Relaxed structures from a DFT study of interstitial F in a stack of amorphous HfO2 between TiN(001) electrodes with 5.2 more O per nm²

They can include metastable forms and reference structures, such as a clean host or a free molecule. Learned potentials proposed many of the starting structures, and made any amorphous part.

A periodic cell (FHf53N65O118Ti65), relaxed in r2SCAN:
302
Lattice="10.79 0 0 0 10.79 0 0.7237 -0.3621 28.615" pbc="T T T"
Ti 10.075 3.135 0.04
N 2.095 10.216 0.028
Ti 4.332 10.672 0.02
N 3.886 1.913 0.126
N 9.671 5.212 0.088
N 2.996 6.072 0.108
N 7.198 6.883 0.122
Ti 2.482 8.166 0.054
N 8.85 9.372 0.113
N 6.336 0.257 0.201
N 10.46 1.094 0.226
N 7.979 2.728 0.223
N 1.352 3.543 0.195
N 5.535 4.406 0.176
N 0.511 7.712 0.161
N 4.754 8.577 0.166
Ti 6.381 0.272 2.227
N 8.414 0.655 2.211
Ti 10.449 1.035 2.235
N 1.773 1.486 2.182
Ti 3.895 1.912 2.221
N 5.932 2.317 2.212
Ti 7.969 2.719 2.229
N 10.069 3.149 2.199
Ti 1.373 3.544 2.248
N 3.443 3.981 2.171
Ti 5.527 4.378 2.221
N 7.597 4.811 2.191
Ti 9.659 5.241 2.243
N 0.942 5.639 2.19
Ti 3.008 6.054 2.218
N 5.104 6.479 2.183
Ti 7.207 6.889 2.231
N 9.244 7.301 2.187
Ti 0.481 7.745 2.216
N 2.595 8.146 2.161
Ti 4.712 8.561 2.2
N 6.776 8.967 2.186
Ti 8.86 9.382 2.213
N 0.103 9.795 2.241
Ti 2.123 10.218 2.205
N 4.258 10.625 2.171
N 6.342 0.245 4.349
N 10.488 1.074 4.35
Ti 1.776 1.483 4.31
N 3.853 1.902 4.33
Ti 5.931 2.308 4.349
N 7.999 2.728 4.346
Ti 10.072 3.139 4.316
N 1.363 3.562 4.343
Ti 3.444 3.969 4.302
N 5.514 4.386 4.326
Ti 7.591 4.8 4.331
N 9.662 5.225 4.325
Ti 0.943 5.638 4.315
N 3.022 6.052 4.308
Ti 5.096 6.47 4.325
N 7.176 6.887 4.311
N 0.529 7.719 4.332
Ti 2.612 8.142 4.308
N 4.681 8.55 4.314
Ti 6.753 8.97 4.327
N 8.83 9.38 4.334
N 2.189 10.21 4.316
Ti 4.26 10.626 4.291
Ti 8.415 0.66 4.363
Ti 9.248 7.309 4.351
Ti 10.899 9.803 4.373
Ti 1.379 3.545 6.435
Ti 5.512 4.338 6.424
Ti 9.677 5.201 6.428
Ti 3.003 6.022 6.403
N 5.098 6.459 6.436
Ti 7.187 6.891 6.399
Ti 0.536 7.728 6.439
Ti 4.681 8.583 6.413
Ti 2.223 10.236 6.443
N 4.267 10.623 6.436
Ti 6.313 0.246 6.476
N 8.414 0.66 6.494
Ti 10.506 1.097 6.454
N 1.78 1.494 6.47
Ti 3.843 1.894 6.465
N 5.925 2.302 6.482
Ti 8.009 2.709 6.456
N 10.083 3.146 6.46
N 3.441 3.965 6.451
N 7.59 4.801 6.462
N 0.946 5.635 6.461
N 9.251 7.312 6.483
N 2.609 8.133 6.46
N 6.745 8.964 6.477
Ti 8.798 9.403 6.45
N 10.912 9.8 6.498
N 3.001 6.015 8.433
N 7.179 6.877 8.446
N 10.531 1.087 8.52
N 3.824 1.906 8.501
N 7.991 2.735 8.5
N 1.389 3.558 8.546
N 5.552 4.344 8.492
N 9.641 5.236 8.462
Ti 5.112 6.424 8.533
N 0.554 7.746 8.538
N 4.658 8.535 8.505
N 8.8 9.382 8.542
N 2.218 10.225 8.502
N 6.326 0.232 8.572
Ti 7.63 4.814 8.685
Ti 0.965 5.615 8.709
Ti 9.2 7.344 8.652
Ti 2.664 8.114 8.658
Ti 10.949 9.833 8.663
Ti 8.423 0.653 8.832
Ti 5.941 2.302 8.824
Ti 6.677 8.922 8.8
Ti 1.765 1.512 8.887
Ti 10.072 3.144 8.857
Ti 3.427 3.958 8.882
Ti 4.233 -0.099 9.028
O 5.001 6.098 10.325
O 0.682 5.77 10.472
O 9.34 7.37 10.546
O 2.681 7.913 10.51
O 0.301 9.782 10.517
O 8.622 0.837 10.555
O 5.71 2.417 10.585
O 9.974 3.407 10.55
O 3.668 3.799 10.649
O 7.654 4.909 10.559
O 6.459 8.551 10.577
O 4.144 0.225 10.713
O 1.812 1.445 10.739
Hf 0.66 7.818 11.268
Hf 5.796 4.414 11.357
Hf 9.63 5.238 11.572
Hf 4.4 7.477 11.711
Hf 3.724 2.014 12.012
Hf 7.974 8.451 11.954
Hf 0.967 0.132 12.132
O 7.389 10.413 12.405
Hf 8.417 1.389 12.484
O 7.232 2.959 12.527
O 5.773 6.152 12.586
O 10.935 6.533 12.686
O 9.802 8.916 12.664
O 1.64 9.041 12.66
O 8.391 6.516 12.833
O 3.105 6.639 12.948
O 10.417 1.337 12.984
O 4.811 3.692 13.034
O 4.544 8.968 12.994
O 2.384 3.351 13.15
O 9.897 4.064 13.081
O 2.549 0.755 13.171
O 4.972 1.165 13.537
O 7.026 8.328 13.754
Hf 6.096 10.147 14.018
Hf 0.564 3.264 14.111
Hf 9.813 7.449 14.147
Hf 3.277 5.014 14.168
Hf 2.824 8.592 14.3
Hf 6.278 2.849 14.414
Hf 6.746 6.33 14.418
O 7.515 1.137 14.452
O 7.483 4.459 14.689
O 1.27 5.024 14.836
O 0.827 7.819 15.02
O 5.09 5.339 15.067
Hf 3.292 0.94 15.201
O 4.377 9.871 15.235
O 1.869 10.087 15.309
O 3.147 6.936 15.494
O 9.239 8.896 15.472
O 1.669 2.09 15.56
O 8.639 6.458 15.572
O 4.786 2.352 15.827
O 10.076 3.216 15.777
O 10.086 0.613 15.871
O 6.829 9.967 15.995
O 6.222 7.295 16.229
F 3.233 4.514 16.28
Hf 10.955 9.519 16.337
Hf 8.703 4.492 16.392
Hf 8.186 0.751 16.528
O 7.343 2.731 16.456
Hf 1.312 6.386 16.537
Hf 4.51 6.309 17.022
Hf 11.148 1.971 17.124
Hf 7.899 8.218 17.056
O 3.538 0.444 17.206
O 10.517 5.324 17.218
Hf 5.081 9.816 17.298
O 11.115 7.858 17.536
O 4.061 8.223 17.608
Hf 5.618 2.742 17.672
O 8.987 9.91 17.754
O 0.778 0.044 17.862
O 6.449 0.805 17.915
O 5.734 4.744 17.855
O 2.62 6.095 18.032
O 9.347 1.697 18.138
O 8.204 6.704 18.315
O 8.365 4.33 18.366
O 6.52 8.891 18.504
O 1.711 2.235 18.613
Hf 2.64 0.434 19.051
Hf 9.985 5.945 19.079
O 4.49 2.029 19.232
O 4.924 6.486 19.395
O 4.539 10.231 19.438
Hf 10.065 10.515 19.436
O 10.655 3.968 19.481
Hf 6.874 5.506 19.585
O 6.773 2.841 19.669
Hf 8.86 2.88 19.861
O 9.655 8.427 19.912
Hf 6.271 0.673 19.981
Hf 2.91 6.153 20.046
O 1.304 9.915 19.989
O 0.882 6.563 20.115
O 2.947 4.135 20.157
Hf 5.269 8.362 20.249
O 8.301 0.683 20.342
O 10.575 1.538 20.494
Hf 1.26 2.998 20.586
O 8.681 5.125 20.636
O 7.142 7.315 20.599
O 3.062 8.047 20.822
O 2.635 1.367 20.87
Hf 4.474 3.059 21.007
Hf 0.758 8.357 21.118
O 5.668 4.673 21.334
O 6.423 9.777 21.279
Hf 8.47 8.515 21.623
O 10.156 9.945 21.608
O 5.505 1.442 21.755
O 8.889 2.916 21.972
O 0.601 4.309 22.061
O 3.017 5.928 22.195
O 9.857 7.202 22.204
O 5.234 7.447 22.175
Hf 9.57 1.002 22.367
O 3.869 10.019 22.428
O 3.08 3.004 22.591
Hf 9.433 5.023 22.646
Hf 2.723 0.847 22.868
O 0.695 1.43 23.021
O 8.136 10.344 22.973
Hf 3.477 7.872 23.071
O 1.408 8.395 23.051
Hf 5.795 -0.139 23.154
Hf 5.86 5.629 23.155
O 7.724 5.982 23.212
Hf 2.019 4.734 23.47
O 4.223 1.146 24.244
O 10.895 5.748 24.192
O 6.414 3.785 24.25
O 6.808 1.155 24.41
O 9.296 3.901 24.413
O 3.946 4.529 24.424
O 9.431 1.204 24.543
O 6.564 9.218 24.456
O 1.857 -0.029 24.573
O 2.404 6.627 24.64
O 4.959 6.816 24.583
O 9.645 8.86 24.636
Hf 11.21 7.725 24.741
O 4.025 9.092 24.692
O 1.222 3.364 24.869
Hf 4.87 2.832 25.094
Hf 8.293 10.191 25.118
Hf 11.395 1.47 25.209
Hf 7.915 2.649 25.231
Hf 10.497 4.618 25.941
Hf 5.579 8.279 25.943
Hf 3.668 5.79 26.068
Hf 2.949 9.946 26.095
O 1.222 8.845 26.363
O 6.229 2.541 26.57
O 10.167 6.669 26.573
O 10.231 -0.185 26.744
O 8.481 4.219 26.733
O 7.502 8.815 26.729
O 8.067 0.999 26.751
O 2.259 1.06 26.751
O 10.629 2.678 26.806
O 4.024 3.778 26.766
O 1.689 5.248 26.763
O 5.687 6.256 26.799
O 3.588 7.814 26.822
O 4.943 10.158 26.792
Ti 11.347 9.562 28.031
Ti 9.124 0.398 28.22
Ti 6.725 1.91 28.222
Ti 10.004 6.881 28.366
Ti 8.285 4.436 28.515
Ti 7.53 8.614 28.544
Ti 2.449 1.153 28.58
Ti 4.182 3.579 28.592
Ti 1.675 5.241 28.588
Ti 5.878 6.118 28.586

A periodic cell (FHf53N65O118Ti65), relaxed in r2SCAN:
302
Lattice="10.79 0 0 0 10.79 0 0.7237 -0.3621 28.615" pbc="T T T"
Ti 10.069 3.131 0.039
N 2.086 10.211 0.029
Ti 4.323 10.666 0.018
N 3.878 1.909 0.129
N 9.664 5.208 0.091
N 2.989 6.067 0.118
N 7.189 6.879 0.124
Ti 2.474 8.158 0.057
N 8.84 9.368 0.115
N 6.327 0.253 0.203
N 10.455 1.092 0.229
N 7.972 2.724 0.226
N 1.346 3.54 0.199
N 5.527 4.401 0.177
N 0.504 7.705 0.165
N 4.746 8.573 0.172
Ti 6.374 0.269 2.23
N 8.407 0.654 2.216
Ti 10.442 1.033 2.237
N 1.766 1.484 2.188
Ti 3.887 1.91 2.225
N 5.925 2.315 2.217
Ti 7.962 2.717 2.232
N 10.063 3.148 2.203
N 3.436 3.979 2.177
Ti 5.521 4.376 2.225
N 7.59 4.808 2.196
Ti 9.652 5.239 2.247
N 0.934 5.636 2.195
Ti 3.002 6.051 2.224
N 5.098 6.476 2.188
Ti 7.2 6.888 2.233
N 9.236 7.299 2.193
Ti 0.472 7.743 2.22
N 2.587 8.143 2.166
Ti 4.706 8.559 2.204
N 6.769 8.965 2.191
Ti 8.852 9.38 2.214
N 0.095 9.793 2.245
Ti 2.115 10.217 2.209
N 4.251 10.622 2.174
Ti 1.366 3.541 2.253
Ti 1.768 1.483 4.318
N 3.847 1.902 4.335
Ti 10.065 3.14 4.321
N 1.356 3.563 4.349
Ti 3.437 3.97 4.309
N 5.508 4.386 4.33
Ti 7.586 4.8 4.336
N 9.656 5.225 4.33
Ti 0.936 5.638 4.32
N 3.015 6.052 4.314
Ti 5.091 6.47 4.333
N 7.169 6.886 4.316
N 0.521 7.719 4.335
Ti 2.604 8.141 4.315
N 4.674 8.55 4.318
Ti 6.746 8.97 4.334
N 8.823 9.38 4.339
N 2.181 10.21 4.319
Ti 4.254 10.625 4.296
N 6.335 0.245 4.352
Ti 8.409 0.661 4.367
N 10.481 1.074 4.354
Ti 5.925 2.308 4.355
N 7.993 2.728 4.351
Ti 9.242 7.308 4.355
Ti 10.891 9.802 4.376
Ti 1.368 3.551 6.442
Ti 5.508 4.343 6.428
Ti 9.673 5.202 6.435
Ti 2.996 6.02 6.41
N 5.092 6.46 6.442
Ti 7.183 6.892 6.406
Ti 0.524 7.727 6.443
Ti 4.676 8.583 6.417
Ti 2.213 10.239 6.443
N 4.26 10.624 6.442
Ti 6.307 0.248 6.478
N 8.407 0.661 6.499
Ti 10.496 1.1 6.462
N 1.773 1.497 6.48
Ti 3.838 1.898 6.468
N 5.92 2.305 6.491
Ti 8.006 2.713 6.463
N 10.076 3.148 6.467
N 3.435 3.967 6.461
N 7.586 4.803 6.469
N 0.94 5.637 6.469
N 9.245 7.312 6.488
N 2.601 8.134 6.463
N 6.738 8.965 6.488
Ti 8.792 9.404 6.456
N 10.903 9.802 6.502
N 3.002 6.018 8.45
N 10.523 1.093 8.525
N 3.822 1.912 8.505
N 7.987 2.739 8.509
N 5.547 4.353 8.503
N 9.639 5.235 8.474
Ti 5.106 6.422 8.536
N 7.177 6.881 8.452
N 0.542 7.749 8.537
N 4.649 8.538 8.513
N 8.791 9.382 8.55
N 2.208 10.227 8.5
N 6.32 0.234 8.576
N 1.379 3.566 8.556
Ti 2.649 8.127 8.637
Ti 7.628 4.821 8.693
Ti 0.955 5.621 8.734
Ti 9.2 7.347 8.666
Ti 10.939 9.836 8.676
Ti 8.415 0.654 8.835
Ti 5.936 2.305 8.818
Ti 6.667 8.923 8.799
Ti 1.763 1.52 8.865
Ti 10.064 3.151 8.885
Ti 3.423 3.97 8.877
Ti 4.228 -0.098 9.017
O 5.066 6.138 10.351
O 0.677 5.786 10.496
O 2.66 7.957 10.497
O 0.278 9.794 10.525
O 8.619 0.828 10.555
O 5.704 2.424 10.59
O 9.961 3.408 10.584
O 3.694 3.846 10.648
O 7.645 4.914 10.569
O 9.335 7.367 10.556
O 6.417 8.544 10.589
O 4.143 0.211 10.707
O 1.838 1.47 10.718
Hf 5.794 4.404 11.347
Hf 0.651 7.839 11.31
Hf 9.628 5.227 11.623
Hf 4.378 7.568 11.637
Hf 7.956 8.437 11.944
Hf 3.747 2.009 11.992
Hf 0.984 0.185 12.112
O 7.392 10.388 12.406
Hf 8.431 1.362 12.49
O 7.282 2.951 12.522
O 5.512 6.096 12.715
O 10.906 6.538 12.718
O 9.774 8.893 12.67
O 1.619 9.108 12.65
O 8.32 6.489 12.822
O 2.984 6.782 12.871
O 10.423 1.349 12.984
O 4.837 3.637 13.02
O 4.533 8.999 12.976
O 2.392 3.429 13.068
O 2.543 0.83 13.18
O 9.995 4.123 13.168
O 4.993 1.127 13.497
O 6.985 8.293 13.734
Hf 3.366 5.12 13.938
Hf 6.099 10.142 14.02
Hf 0.669 3.305 14.184
Hf 9.76 7.455 14.158
Hf 2.83 8.602 14.28
O 7.529 1.111 14.448
Hf 6.295 2.806 14.414
Hf 6.637 6.32 14.452
O 7.41 4.483 14.679
O 1.608 4.953 14.989
O 0.812 7.827 14.96
Hf 3.317 0.936 15.217
O 4.941 5.203 15.201
O 4.383 9.841 15.252
O 1.875 10.115 15.266
O 3.229 7.014 15.526
O 9.246 8.912 15.474
O 1.707 2.106 15.61
O 8.54 6.497 15.557
O 4.863 2.242 15.807
O 10.136 3.346 15.843
O 10.083 0.705 15.873
O 6.839 9.96 15.991
O 6.16 7.332 16.205
Hf 10.97 9.608 16.291
O 7.385 2.743 16.439
Hf 8.644 4.55 16.412
Hf 8.177 0.764 16.54
Hf 1.362 6.532 16.541
Hf 7.904 8.216 17.041
O 10.518 5.516 17.145
Hf 4.589 6.24 17.133
O 3.526 0.39 17.207
Hf 11.148 2.043 17.181
Hf 5.101 9.812 17.299
F 3.96 4.063 17.447
O 0.538 8.063 17.528
Hf 5.622 2.887 17.674
O 6.232 4.911 17.661
O 9 9.911 17.732
O 0.773 0.091 17.855
O 6.421 0.834 17.886
O 4.188 8.175 17.852
O 2.64 6.056 17.978
O 9.355 1.673 18.163
O 8.274 6.699 18.291
O 8.57 4.316 18.391
O 6.586 8.913 18.497
O 1.756 2.214 18.65
Hf 2.644 0.409 19.045
Hf 10.024 5.881 19.07
O 4.574 2.038 19.266
O 10.75 3.918 19.44
O 4.959 6.306 19.379
O 4.564 10.236 19.431
Hf 10.073 10.511 19.412
O 6.822 2.979 19.6
Hf 6.96 5.441 19.567
Hf 6.26 0.669 19.938
Hf 8.908 2.866 19.873
O 9.672 8.42 19.887
Hf 2.912 6.115 20.03
O 1.308 9.905 19.975
O 0.905 6.55 20.086
Hf 5.28 8.307 20.137
O 2.957 4.114 20.186
O 8.294 0.704 20.337
O 10.591 1.516 20.503
Hf 1.303 2.951 20.629
O 8.75 5.099 20.648
O 7.158 7.281 20.555
O 3.106 8.018 20.774
O 2.682 1.324 20.881
Hf 4.485 3.046 21.035
Hf 0.756 8.344 21.09
O 6.412 9.74 21.22
O 5.69 4.631 21.374
Hf 8.468 8.491 21.581
O 10.153 9.931 21.591
O 5.572 1.448 21.743
O 8.905 2.901 21.985
O 0.6 4.301 22.055
O 5.248 7.41 22.134
O 2.994 5.928 22.176
O 9.876 7.205 22.192
Hf 9.569 0.978 22.358
O 3.897 9.999 22.436
O 3.044 2.984 22.587
Hf 9.449 5.007 22.654
Hf 2.732 0.815 22.878
O 8.12 10.312 22.946
O 0.702 1.42 23.012
Hf 3.503 7.864 23.038
O 1.427 8.397 23.02
Hf 5.835 -0.149 23.095
Hf 5.885 5.634 23.141
O 7.749 5.988 23.206
Hf 2.017 4.73 23.464
O 4.239 1.149 24.222
O 10.889 5.746 24.191
O 6.416 3.771 24.26
O 6.836 1.124 24.4
O 9.3 3.885 24.421
O 3.936 4.516 24.418
O 6.543 9.211 24.446
O 9.436 1.18 24.534
O 1.851 -0.037 24.58
O 2.4 6.616 24.628
O 4.958 6.806 24.57
O 9.648 8.864 24.631
Hf 11.216 7.731 24.699
O 3.987 9.059 24.701
O 1.215 3.364 24.869
Hf 4.865 2.83 25.093
Hf 8.274 10.18 25.108
Hf 11.391 1.468 25.199
Hf 7.913 2.631 25.227
Hf 10.493 4.615 25.942
Hf 5.564 8.272 25.928
Hf 3.658 5.784 26.056
Hf 2.936 9.929 26.102
O 1.209 8.829 26.359
O 6.222 2.517 26.567
O 10.156 6.662 26.575
O 8.07 0.988 26.749
O 8.473 4.212 26.736
O 7.489 8.811 26.724
O 10.232 -0.192 26.751
O 2.257 1.058 26.751
O 10.624 2.671 26.806
O 4.022 3.778 26.768
O 1.685 5.244 26.766
O 5.676 6.253 26.798
O 3.578 7.798 26.83
O 4.931 10.146 26.793
Ti 11.337 9.554 28.024
Ti 9.119 0.394 28.22
Ti 6.715 1.905 28.224
Ti 9.996 6.875 28.36
Ti 8.278 4.43 28.513
Ti 7.522 8.611 28.538
Ti 2.442 1.15 28.575
Ti 4.175 3.577 28.593
Ti 1.668 5.239 28.59
Ti 5.87 6.116 28.583

A periodic cell (FHf53N65O118Ti65), relaxed in HSE06:
302
Lattice="10.79 0 0 0 10.79 0 0.7237 -0.3621 28.615" pbc="T T T"
Ti 1.712 1.518 0.004
Ti 3.45 3.947 0.01
Ti 0.944 5.576 0.007
Ti 5.145 6.489 0.007
Ti 4.323 10.647 0.048
Ti 10.063 3.132 0.071
N 9.664 5.204 0.124
N 7.182 6.878 0.147
Ti 2.44 8.14 0.088
N 8.833 9.36 0.142
N 2.092 10.204 0.071
N 6.319 0.255 0.226
N 3.869 1.906 0.16
N 7.964 2.729 0.249
N 1.346 3.528 0.224
N 5.521 4.406 0.203
N 2.979 6.066 0.154
N 0.51 7.687 0.196
N 4.754 8.58 0.2
N 10.439 1.093 0.258
N 8.401 0.655 2.217
N 1.76 1.474 2.2
Ti 3.923 1.899 2.246
N 5.924 2.317 2.199
N 10.064 3.151 2.217
N 3.427 3.977 2.181
N 7.59 4.812 2.203
N 0.935 5.629 2.203
N 5.089 6.483 2.206
N 9.229 7.29 2.187
Ti 0.446 7.75 2.25
N 2.581 8.149 2.176
Ti 4.719 8.59 2.237
N 6.766 8.962 2.204
Ti 8.861 9.346 2.241
N 0.085 9.796 2.244
Ti 2.092 10.207 2.235
N 4.25 10.62 2.183
Ti 6.381 0.308 2.256
Ti 10.408 1.008 2.261
Ti 7.919 2.745 2.262
Ti 1.398 3.528 2.285
Ti 5.491 4.335 2.251
Ti 9.68 5.268 2.275
Ti 2.966 6.062 2.257
Ti 7.226 6.861 2.26
N 6.33 0.241 4.349
N 10.479 1.072 4.349
Ti 1.722 1.512 4.319
N 3.839 1.905 4.332
N 7.993 2.725 4.348
Ti 10.061 3.104 4.328
Ti 3.433 3.999 4.308
N 5.512 4.393 4.332
Ti 7.585 4.808 4.335
N 9.646 5.222 4.332
Ti 0.928 5.602 4.317
N 3.016 6.047 4.32
Ti 5.102 6.508 4.329
N 7.165 6.892 4.313
N 0.521 7.717 4.339
Ti 2.649 8.116 4.319
N 4.667 8.553 4.32
Ti 6.696 8.96 4.337
N 8.818 9.386 4.338
N 2.18 10.209 4.317
Ti 4.229 10.591 4.298
Ti 8.441 0.664 4.363
Ti 5.943 2.301 4.356
N 1.352 3.568 4.352
Ti 9.209 7.321 4.356
Ti 0.122 9.843 4.376
Ti 10.473 1.077 6.435
Ti 3.866 1.886 6.443
Ti 7.97 2.737 6.435
N 10.078 3.149 6.446
Ti 1.4 3.543 6.416
Ti 5.475 4.301 6.4
Ti 9.704 5.242 6.414
Ti 2.957 6.034 6.384
N 5.09 6.46 6.428
Ti 7.216 6.865 6.375
Ti 0.499 7.74 6.427
Ti 4.673 8.618 6.388
Ti 8.805 9.375 6.431
Ti 2.198 10.245 6.416
N 4.26 10.622 6.438
Ti 6.313 0.287 6.455
N 8.405 0.665 6.484
N 1.769 1.496 6.47
N 5.921 2.307 6.496
N 3.429 3.969 6.459
N 7.584 4.804 6.459
N 0.943 5.636 6.465
N 9.24 7.313 6.489
N 2.602 8.14 6.457
N 6.738 8.963 6.472
N 10.899 9.809 6.499
N 9.639 5.241 8.438
N 2.997 6.026 8.423
N 7.178 6.881 8.425
N 6.319 0.243 8.539
N 10.519 1.09 8.5
N 3.825 1.917 8.475
N 7.983 2.743 8.474
N 1.382 3.573 8.526
N 5.547 4.357 8.475
Ti 5.117 6.426 8.501
N 0.54 7.755 8.505
N 4.646 8.542 8.488
N 8.791 9.38 8.514
N 2.202 10.232 8.474
Ti 9.183 7.36 8.643
Ti 2.667 8.11 8.609
Ti 10.965 9.853 8.65
Ti 7.629 4.829 8.657
Ti 0.949 5.613 8.708
Ti 8.416 0.645 8.799
Ti 1.76 1.536 8.829
Ti 5.942 2.314 8.79
Ti 10.06 3.147 8.832
Ti 3.428 3.974 8.842
Ti 6.652 8.916 8.758
Ti 4.22 -0.085 8.976
O 5.063 6.15 10.315
O 8.582 0.82 10.506
O 5.72 2.44 10.547
O 9.969 3.42 10.515
O 7.642 4.908 10.525
O 0.672 5.793 10.454
O 9.328 7.362 10.519
O 2.658 7.955 10.462
O 6.429 8.548 10.543
O 0.277 9.791 10.492
O 4.149 0.219 10.649
O 3.7 3.847 10.604
O 1.849 1.477 10.672
Hf 5.79 4.417 11.302
Hf 0.641 7.84 11.277
Hf 9.637 5.213 11.595
Hf 4.373 7.568 11.613
Hf 7.948 8.412 11.919
Hf 3.754 2.019 11.971
Hf 1.004 0.189 12.066
O 7.388 10.359 12.389
Hf 8.424 1.323 12.457
O 7.298 2.924 12.513
O 9.761 8.863 12.64
O 1.615 9.108 12.619
O 5.507 6.093 12.689
O 10.903 6.53 12.682
O 8.323 6.471 12.8
O 10.406 1.292 12.922
O 2.991 6.789 12.855
O 4.855 3.635 12.984
O 4.531 8.991 12.961
O 2.417 3.442 13.061
O 10.034 4.097 13.123
O 2.548 0.848 13.151
O 4.996 1.121 13.478
O 6.984 8.277 13.715
Hf 3.391 5.128 13.915
Hf 6.103 10.128 14.008
Hf 9.769 7.447 14.133
Hf 0.701 3.333 14.186
Hf 2.826 8.598 14.257
O 7.525 1.084 14.433
Hf 6.311 2.787 14.384
Hf 6.649 6.31 14.436
O 7.41 4.471 14.68
O 0.818 7.82 14.939
O 1.631 4.964 14.974
Hf 3.326 0.93 15.203
O 4.949 5.221 15.184
O 4.39 9.845 15.238
O 1.882 10.116 15.237
O 8.555 6.478 15.537
O 3.233 7.024 15.519
O 9.258 8.89 15.469
O 1.717 2.107 15.596
O 4.88 2.232 15.789
O 10.161 3.357 15.839
O 10.086 0.709 15.865
O 6.846 9.948 15.987
O 6.186 7.315 16.197
Hf 10.977 9.611 16.27
O 7.399 2.733 16.428
Hf 8.653 4.543 16.407
Hf 8.18 0.753 16.536
Hf 1.377 6.543 16.54
Hf 7.915 8.209 17.041
Hf 4.601 6.245 17.126
O 3.528 0.387 17.2
Hf 11.158 2.028 17.167
O 10.533 5.525 17.154
Hf 5.11 9.813 17.295
F 3.974 4.058 17.42
O 0.58 8.085 17.5
Hf 5.633 2.884 17.66
O 6.236 4.907 17.667
O 9.011 9.913 17.716
O 0.782 0.085 17.841
O 4.211 8.17 17.842
O 6.426 0.833 17.877
O 2.657 6.061 17.978
O 9.375 1.667 18.167
O 8.288 6.688 18.297
O 8.585 4.305 18.388
O 6.595 8.913 18.489
O 1.738 2.201 18.667
Hf 2.644 0.407 19.043
Hf 10.033 5.846 19.078
O 4.584 2.043 19.262
O 4.964 6.309 19.385
O 4.575 10.236 19.421
Hf 10.079 10.526 19.408
O 10.751 3.917 19.473
O 6.829 2.973 19.592
Hf 6.967 5.446 19.563
Hf 6.262 0.679 19.93
Hf 8.911 2.86 19.882
O 9.666 8.465 19.886
Hf 2.914 6.125 20.034
O 1.3 9.911 19.977
O 0.906 6.57 20.077
Hf 5.289 8.307 20.141
O 2.951 4.121 20.185
O 8.297 0.708 20.336
O 10.59 1.52 20.526
O 7.154 7.286 20.554
Hf 1.311 2.946 20.654
O 8.738 5.086 20.652
O 3.121 8.023 20.783
O 2.692 1.313 20.888
Hf 4.474 3.046 21.032
Hf 0.741 8.352 21.101
O 6.419 9.748 21.219
O 5.678 4.619 21.395
Hf 8.464 8.513 21.566
O 10.154 9.942 21.606
O 5.576 1.453 21.732
O 8.913 2.9 21.998
O 0.591 4.308 22.072
O 2.982 5.941 22.189
O 9.861 7.218 22.17
O 5.25 7.406 22.156
Hf 9.579 0.979 22.379
O 3.92 10.001 22.483
O 3.002 2.995 22.562
Hf 9.44 4.994 22.668
Hf 2.742 0.819 22.896
O 0.707 1.413 23.039
O 1.422 8.395 23.035
O 8.118 10.311 22.965
Hf 5.862 -0.121 23.098
Hf 3.505 7.869 23.056
Hf 5.883 5.635 23.152
O 7.745 5.97 23.211
Hf 2.01 4.738 23.472
O 4.265 1.196 24.2
O 10.866 5.761 24.213
O 6.416 3.78 24.313
O 6.861 1.132 24.424
O 3.914 4.499 24.444
O 9.296 3.882 24.451
O 6.517 9.247 24.487
O 1.883 0 24.62
O 9.448 1.172 24.568
O 2.389 6.607 24.649
O 4.957 6.794 24.599
Hf 11.215 7.739 24.724
O 9.643 8.862 24.664
O 3.949 9.034 24.751
O 1.204 3.38 24.889
Hf 4.872 2.842 25.136
Hf 8.268 10.182 25.136
Hf 11.399 1.488 25.224
Hf 7.92 2.632 25.271
Hf 10.493 4.62 25.968
Hf 5.545 8.275 25.956
Hf 3.648 5.782 26.082
Hf 2.921 9.92 26.154
O 1.186 8.847 26.397
O 6.224 2.505 26.611
O 10.161 6.658 26.627
O 10.201 -0.204 26.81
O 2.24 1.046 26.808
O 8.069 0.991 26.791
O 10.633 2.679 26.841
O 4.031 3.79 26.809
O 8.481 4.217 26.779
O 1.683 5.236 26.808
O 5.655 6.265 26.848
O 7.473 8.809 26.762
O 4.912 10.14 26.834
O 3.561 7.789 26.877
Ti 11.285 9.586 28.039
Ti 9.089 0.412 28.271
Ti 6.707 1.909 28.262
Ti 10.001 6.854 28.397
Ti 8.273 4.424 28.545
Ti 7.516 8.605 28.563
